Relaxed structures from a DFT study of a recoiling O atom in Al2O3; corundum structure, bonded to 4 Al, 190-atom cell at 0 K, away from that neighbour, 45° from pointing at a bonded neighbour, 60° from the c axis, on a line that passes 1.0 Å from the O atom 4.5 Å ahead

They can include metastable forms, forms that only their symmetry keeps from distorting, and reference structures, such as a clean host or a free molecule. Many lattices were held, and may come from another functional. Learned potentials proposed many of the starting structures, and made any amorphous part.

A supercell after a recoil (76 Al and 114 O atoms), relaxed in r2SCAN:
190
Lattice="11.8813 -1.3719 -4.3244 -7.1288 -9.6036 -4.3244 -4.7525 10.9755 -4.3244" pbc="T T T"
O 1.613 0.071 -11.817
Al -0.078 -0.151 -11.082
Al 2.57 1.372 -10.631
Al -0.053 -2.841 -10.516
Al -2.429 1.288 -10.516
O 3.051 -5.448 -9.677
O 0.87 -4.195 -9.679
O -1.704 -2.945 -9.679
O 3.055 -2.92 -9.68
O 0.663 -1.358 -9.692
O -4.111 -1.346 -9.679
O -1.631 -0.164 -9.71
O -6.267 -0.063 -9.683
O 3.307 -0.084 -9.72
O 0.143 1.014 -9.69
O -4.079 1.191 -9.686
O -1.706 2.806 -9.675
O 3.188 2.89 -9.735
O 0.871 4.109 -9.673
O 3.061 5.352 -9.685
O 1.375 1.651 -9.408
Al 2.32 -1.419 -8.864
Al -0.05 -5.565 -8.838
Al 4.688 -5.563 -8.846
Al -2.483 -1.488 -8.841
Al -7.178 -1.437 -8.841
Al -4.797 2.67 -8.843
Al 4.745 2.697 -8.837
Al -0.052 2.75 -8.784
Al 2.316 6.808 -8.84
Al 4.715 -8.31 -8.36
Al -2.426 -4.201 -8.36
Al 2.322 -4.179 -8.361
Al -9.55 -0.06 -8.357
Al -4.801 -0.076 -8.364
Al 4.71 -0.062 -8.37
Al -2.442 4.058 -8.359
Al 2.356 4.074 -8.367
Al 4.682 8.159 -8.376
Al -0.144 -0.142 -8.297
O 3.771 -9.696 -7.552
O -8.02 2.66 -7.569
O 1.599 -8.409 -7.518
O 6.391 -8.387 -7.548
O -0.775 -6.823 -7.524
O 3.997 -6.817 -7.515
O -3.346 -5.559 -7.519
O 1.415 -5.558 -7.517
O -5.533 -4.292 -7.508
O -0.777 -4.303 -7.517
O 3.985 -4.298 -7.518
O -7.909 -2.702 -7.514
O -3.168 -2.722 -7.52
O 1.592 -2.702 -7.521
O 6.346 -2.712 -7.517
O -1.002 -1.486 -7.497
O -10.471 -1.435 -7.518
O -5.723 -1.446 -7.515
O 3.777 -1.43 -7.531
O -7.899 -0.183 -7.526
O -3.164 -0.188 -7.507
O 1.562 -0.174 -7.538
O 6.349 -0.182 -7.52
O -5.51 1.409 -7.526
O -0.772 1.421 -7.476
O 3.964 1.425 -7.536
O -3.339 2.676 -7.516
O 6.17 2.677 -7.521
O -5.519 3.943 -7.522
O -0.797 3.958 -7.507
O 3.993 3.951 -7.513
O -3.155 5.538 -7.519
O 1.596 5.549 -7.519
O 6.357 5.523 -7.514
O -0.969 6.801 -7.521
O 3.781 6.797 -7.516
O 6.333 8.016 -7.548
O 1.588 8.063 -7.527
O 3.955 9.643 -7.539
O 1.42 2.798 -7.391
Al -2.423 -6.931 -6.691
Al 2.325 -6.933 -6.672
Al 7.054 -6.831 -6.726
Al -9.554 -2.81 -6.678
Al -4.803 -2.815 -6.657
Al -0.049 -2.833 -6.666
Al 4.7 -2.799 -6.683
Al -7.122 1.264 -6.682
Al -2.428 1.302 -6.668
Al 2.31 1.327 -6.698
Al 7.078 1.301 -6.679
Al -4.795 5.427 -6.676
Al -0.051 5.431 -6.669
Al 4.703 5.423 -6.675
Al 2.321 9.535 -6.683
Al -2.422 -9.668 -6.205
Al -4.802 -5.555 -6.202
Al -0.047 -5.56 -6.2
Al 4.686 -5.538 -6.19
Al -2.44 -1.45 -6.185
Al -7.178 -1.45 -6.196
Al 2.318 -1.433 -6.211
Al 7.076 -1.437 -6.201
Al -4.786 2.682 -6.196
Al -0.047 2.69 -6.158
Al 4.698 2.678 -6.197
Al 9.453 2.673 -6.196
Al -7.171 6.792 -6.2
Al -2.421 6.799 -6.197
Al 2.315 6.784 -6.204
O -4.072 -9.776 -5.359
O -6.451 -8.192 -5.361
O -1.683 -8.185 -5.373
O -3.872 -6.927 -5.372
O 0.864 -6.926 -5.355
O -1.691 -5.66 -5.365
O 3.048 -5.654 -5.357
O -4.075 -4.086 -5.354
O 0.68 -4.076 -5.356
O 5.429 -4.063 -5.368
O -1.509 -2.818 -5.352
O 3.24 -2.805 -5.365
O 7.991 -2.808 -5.363
O -4.076 -1.57 -5.353
O 10.18 -1.552 -5.366
O 0.675 -1.549 -5.36
O 5.426 -1.543 -5.363
O -6.425 0.024 -5.363
O -1.699 0.035 -5.353
O 3.05 0.045 -5.373
O 7.806 0.043 -5.362
O -3.881 1.3 -5.353
O 5.619 1.304 -5.365
O 10.376 1.307 -5.355
O -6.426 2.568 -5.359
O 7.809 2.564 -5.356
O 5.435 4.149 -5.352
O -4.062 4.161 -5.357
O -6.226 5.439 -5.355
O -1.512 5.429 -5.352
O 3.238 5.416 -5.358
O -4.06 6.691 -5.355
O 0.672 6.688 -5.357
O -6.449 8.273 -5.365
O -1.696 8.281 -5.358
O -6.445 -5.664 -5.349
O -6.27 -2.828 -5.35
O 0.868 1.303 -5.346
O -1.699 2.572 -5.34
O 3.065 2.566 -5.34
O 0.662 4.179 -5.322
O -3.884 9.546 -5.348
Al -4.801 -8.289 -4.559
Al -2.427 -4.178 -4.515
Al 2.325 -4.174 -4.514
Al -4.79 -0.095 -4.516
Al -0.052 -0.069 -4.515
Al 4.695 -0.063 -4.525
Al 9.452 -0.07 -4.518
Al 2.323 4.049 -4.514
Al -2.422 4.054 -4.509
Al -4.803 8.159 -4.523
Al -2.395 -6.906 -4.061
Al -4.846 -2.891 -3.979
Al -0.051 -2.81 -4.034
Al 4.696 -2.801 -4.041
Al -2.43 1.306 -4.033
Al 2.325 1.305 -4.045
Al 7.081 1.299 -4.039
Al -4.789 5.426 -4.036
Al -0.048 5.424 -4.027
O -3.137 -5.431 -3.214
O -0.958 -4.179 -3.195
O -3.152 -2.922 -3.196
O 1.597 -2.914 -3.195
O -0.778 -1.331 -3.196
O 3.968 -1.325 -3.2
O -3.346 -0.071 -3.197
O 1.408 -0.067 -3.193
O 6.157 -0.068 -3.201
O -0.782 1.195 -3.193
O 3.971 1.192 -3.199
O -3.156 2.786 -3.19
O 1.594 2.784 -3.191
O -0.971 4.054 -3.184
O -3.153 5.313 -3.19
Al -2.43 -1.443 -2.36
Al 2.327 -1.437 -2.355
Al -0.055 2.677 -2.356
Al -0.055 -0.07 -1.88
